Relaxed structures from a DFT study of O at the coincidence interface of Rh(111) with N-terminated wurtzite AlN(000-1)

They can include metastable forms and reference structures, such as a clean host or a free molecule. Learned potentials proposed many of the starting structures, and made any amorphous part.

A periodic cell (Al36N36ORh84), relaxed in r2SCAN with the first 30 atoms held:
157
Lattice="8.0621 4.6547 0 -8.0621 4.6547 0 0 0 25.6194" pbc="T T T"
N -0.891 1.541 21.264
N -3.59 3.099 21.264
N 1.785 3.099 21.264
N -6.266 4.657 21.264
N -0.891 4.657 21.264
N 4.484 4.657 21.264
N -3.579 6.196 21.264
N 1.796 6.196 21.264
N -0.902 7.754 21.264
Al -2.676 1.566 21.894
Al 2.699 1.566 21.894
Al -0.02 3.099 21.894
Al 5.354 3.098 21.894
Al -2.676 4.632 21.894
Al 2.699 4.632 21.894
Al 0.011 6.221 21.894
Al 2.667 7.753 21.894
Al 0.012 9.287 21.894
Rh -1.791 3.099 24.238
Rh 3.584 3.099 24.238
Rh 0.897 7.754 24.238
Rh -0.451 0.773 24.287
Rh -4.474 3.101 24.287
Rh 0.9 3.101 24.287
Rh -5.821 5.422 24.287
Rh -3.138 5.429 24.287
Rh -0.447 5.422 24.287
Rh 2.237 5.428 24.287
Rh 4.928 5.422 24.287
Rh -1.787 7.756 24.287
Rh -3.127 2.299 0.838
Rh -0.446 2.334 0.838
Rh 2.248 2.299 0.835
Rh -7.191 4.639 0.838
Rh -1.817 4.639 0.837
Rh 0.89 4.641 0.849
Rh 3.558 4.639 0.834
Rh -3.133 6.989 0.835
Rh -0.441 6.954 0.838
Rh 2.241 6.988 0.838
Rh -4.484 4.642 0.85
Rh 6.265 4.642 0.85
Rh -1.795 1.532 3.021
Rh 0.89 1.534 3.011
Rh -5.834 3.866 3.022
Rh -3.146 3.857 3.021
Rh -0.459 3.865 3.021
Rh 2.231 3.851 3.018
Rh 4.913 3.865 3.019
Rh -4.481 6.19 3.02
Rh -1.804 6.19 3.011
Rh 0.895 6.186 3.021
Rh 3.574 6.184 3.011
Rh -0.46 8.509 3.022
Rh -0.456 0.754 5.207
Rh -4.493 3.067 5.205
Rh -1.806 3.079 5.21
Rh 0.88 3.08 5.211
Rh 3.57 3.078 5.218
Rh -5.837 5.402 5.208
Rh -3.149 5.403 5.214
Rh -0.471 5.409 5.204
Rh 2.225 5.404 5.204
Rh 4.916 5.406 5.212
Rh -1.803 7.734 5.209
Rh 0.883 7.731 5.213
Rh -3.155 2.289 7.398
Rh -0.454 2.298 7.396
Rh 2.224 2.306 7.4
Rh -7.17 4.629 7.392
Rh -4.495 4.595 7.393
Rh -1.815 4.631 7.4
Rh 0.856 4.637 7.389
Rh 3.572 4.617 7.404
Rh 6.274 4.64 7.395
Rh 2.224 6.937 7.398
Rh -3.16 6.951 7.407
Rh -0.478 6.957 7.395
Rh -1.752 1.542 9.588
Rh 0.874 1.517 9.613
Rh -5.866 3.825 9.582
Rh -3.164 3.788 9.599
Rh -0.513 3.88 9.592
Rh 2.041 3.932 9.564
Rh 5.079 3.968 9.579
Rh -4.475 5.984 9.555
Rh -1.813 6.175 9.632
Rh 0.876 6.19 9.582
Rh 3.564 6.163 9.631
Rh -0.449 8.48 9.585
O 3.569 3.085 10.396
Rh -1.803 3.063 11.686
Rh -5.845 5.384 11.749
Rh 0.863 7.694 11.694
Rh -0.426 0.62 11.814
Rh -4.633 3.036 11.819
Rh 0.757 3.061 11.839
Rh -3.1 5.275 11.841
Rh 2.295 5.263 11.844
Rh -0.422 5.467 11.805
Rh 4.979 5.519 11.829
Rh -1.964 7.721 11.847
Rh 3.437 2.84 12.312
N 0.008 0.042 13.845
N -0.003 6.2 13.826
N 5.372 6.201 13.848
N 2.722 1.603 13.888
N -5.338 3.127 13.852
N 0.028 3.11 13.869
N -2.687 4.68 13.87
N 2.688 4.689 13.886
N -2.654 7.771 13.887
Al -0.894 1.569 14.388
Al -3.564 3.113 14.389
Al -6.254 4.678 14.372
Al -0.888 4.66 14.386
Al 4.494 4.675 14.418
Al 1.791 6.242 14.375
Al -0.86 7.776 14.376
Al 1.77 3.145 14.455
Al -3.531 6.204 14.456
N -0.892 1.568 16.298
N -3.565 3.112 16.299
N 1.802 3.121 16.333
N -6.258 4.673 16.279
N -0.889 4.661 16.297
N 4.485 4.661 16.313
N -3.568 6.222 16.334
N 1.796 6.228 16.288
N -0.875 7.77 16.288
Al 0.012 0.015 16.872
Al -2.679 1.562 16.887
Al 2.697 1.563 16.893
Al -5.363 3.119 16.871
Al 0.001 3.114 16.892
Al 5.397 3.119 16.891
Al -2.673 4.658 16.892
Al 2.694 4.679 16.891
Al 0.008 6.216 16.877
N 0.009 0.005 18.773
N -2.681 1.557 18.782
N 2.693 1.557 18.785
N -5.37 3.11 18.772
N 0.002 3.108 18.785
N 5.384 3.11 18.785
N -2.679 4.656 18.785
N 2.693 4.664 18.785
N 0.006 6.211 18.776
Al -0.889 1.552 19.366
Al -3.581 3.106 19.365
Al 1.794 3.109 19.365
Al -6.264 4.66 19.366
Al -0.889 4.661 19.368
Al 4.486 4.662 19.367
Al -3.575 6.208 19.365
Al 1.797 6.212 19.365
Al -0.889 7.763 19.365
